Relaxed surfaces of MgCu8 (I4/mmm)

Miller indices refer to the conventional cell with roughly a = 7.8 Å, c = 3.7 Å. A slab's termination, or an adsorbate's site, needn't be the most stable one. Unless it was free, the lattice is the bulk crystal's, which may come from another functional.

A (110) slab (16 Cu and 2 Mg atoms), relaxed in RPBE with the first 9 atoms held:
18
Lattice="3.743 0 0 1.8715 5.6071 0 0 0 23.6392" pbc="T T F"
Mg 0 0 5.701
Cu 1.872 1.963 6.1
Cu 3.743 3.644 6.1
Cu 1.872 0 7.781
Cu 3.743 1.838 7.836
Cu 1.872 3.769 7.836
Cu 0 0 9.586
Cu 1.872 1.895 9.622
Cu 3.743 3.712 9.622
Mg 1.872 0 11.517
Cu 3.743 1.931 11.517
Cu 1.872 3.676 11.517
Cu 0 0 13.442
Cu 1.872 1.901 13.427
Cu 3.743 3.706 13.427
Cu 1.872 0 15.142
Cu 3.743 1.866 15.174
Cu 1.872 3.741 15.174

A (110) slab with S added as an adsorbate (48 Cu, 6 Mg and 1 S atoms), relaxed in RPBE with the first 27 atoms held:
55
Lattice="5.6145 5.6071 0 -5.6145 5.6071 0 0 0 23.6392" pbc="T T F"
Cu 0 1.866 5.965
Cu -1.872 3.741 5.965
Cu 1.872 3.741 5.965
Cu -3.743 5.607 5.997
Cu 0 5.607 5.997
Cu 3.743 5.607 5.997
Cu -1.872 7.473 5.965
Cu 1.872 7.473 5.965
Cu 0 9.348 5.965
Cu 0 0 7.697
Cu -1.872 1.901 7.712
Cu 1.872 1.901 7.712
Cu 0 3.706 7.712
Cu -1.872 5.607 7.697
Cu 1.872 5.607 7.697
Cu 0 7.508 7.712
Cu -1.872 9.314 7.712
Cu 1.872 9.314 7.712
Cu 0 1.931 9.622
Cu -1.872 3.676 9.622
Cu 1.872 3.676 9.622
Mg -3.743 5.607 9.622
Mg 0 5.607 9.622
Mg 3.743 5.607 9.622
Cu -1.872 7.538 9.622
Cu 1.872 7.538 9.622
Cu 0 9.284 9.622
Cu -1.877 1.903 11.533
Cu 1.872 1.889 11.515
Cu 0.005 3.704 11.533
Cu -1.846 5.607 11.531
Cu 5.589 5.607 11.531
Cu 0.005 7.51 11.533
Cu -1.877 9.311 11.533
Cu 1.872 9.325 11.515
Cu 1.872 5.607 11.598
Cu 0.002 1.791 13.321
Cu 1.872 3.676 13.341
Cu -1.873 3.816 13.321
Cu -3.743 5.607 13.271
Cu -1.873 7.398 13.321
Cu 1.872 7.538 13.341
Cu 0.002 9.423 13.321
Cu 0.027 5.607 13.365
Cu 3.716 5.607 13.365
Cu -1.915 2.015 15.018
Cu 0.043 3.591 15.018
Cu 0.044 7.623 15.018
Cu -1.915 9.199 15.018
Cu -3.743 3.777 15.193
Cu -3.743 7.437 15.192
Mg 1.872 5.607 15.437
Mg -1.627 5.607 15.534
Mg 5.37 5.607 15.534
S -3.743 5.607 16.73

A (110) slab with S added as an adsorbate (48 Cu, 6 Mg and 1 S atoms), relaxed in RPBE with the first 27 atoms held:
55
Lattice="5.6145 5.6071 0 -5.6145 5.6071 0 0 0 23.6392" pbc="T T F"
Cu 0 1.866 5.965
Cu -1.872 3.741 5.965
Cu 1.872 3.741 5.965
Cu -3.743 5.607 5.997
Cu 0 5.607 5.997
Cu 3.743 5.607 5.997
Cu -1.872 7.473 5.965
Cu 1.872 7.473 5.965
Cu 0 9.348 5.965
Cu 0 0 7.697
Cu -1.872 1.901 7.712
Cu 1.872 1.901 7.712
Cu 0 3.706 7.712
Cu -1.872 5.607 7.697
Cu 1.872 5.607 7.697
Cu 0 7.508 7.712
Cu -1.872 9.314 7.712
Cu 1.872 9.314 7.712
Cu 0 1.931 9.622
Cu -1.872 3.676 9.622
Cu 1.872 3.676 9.622
Mg -3.743 5.607 9.622
Mg 0 5.607 9.622
Mg 3.743 5.607 9.622
Cu -1.872 7.538 9.622
Cu 1.872 7.538 9.622
Cu 0 9.284 9.622
Cu 0.004 0.004 11.544
Cu 1.873 1.89 11.523
Cu 0.001 3.708 11.523
Cu -1.872 5.595 11.543
Cu 1.868 5.612 11.544
Cu -0.001 7.498 11.523
Cu -1.872 9.338 11.522
Cu 1.87 9.315 11.523
Cu -1.872 1.884 11.578
Cu 0.063 1.829 13.337
Cu -1.872 3.775 13.306
Cu 1.887 3.764 13.303
Cu 1.808 7.436 13.337
Cu -1.872 7.464 13.263
Cu -0.015 9.371 13.303
Cu -3.719 5.61 13.364
Cu -0.024 5.61 13.364
Cu 3.743 5.613 13.378
Cu -1.872 1.984 15.039
Cu 0.028 3.637 15.01
Cu 1.844 9.244 15.01
Cu 3.743 3.766 15.08
Cu 1.922 1.967 15.154
Cu -0.051 7.575 15.154
Mg 0.024 0.042 15.413
Mg 1.847 5.649 15.413
Mg -1.872 5.461 15.521
S -1.872 7.678 16.641
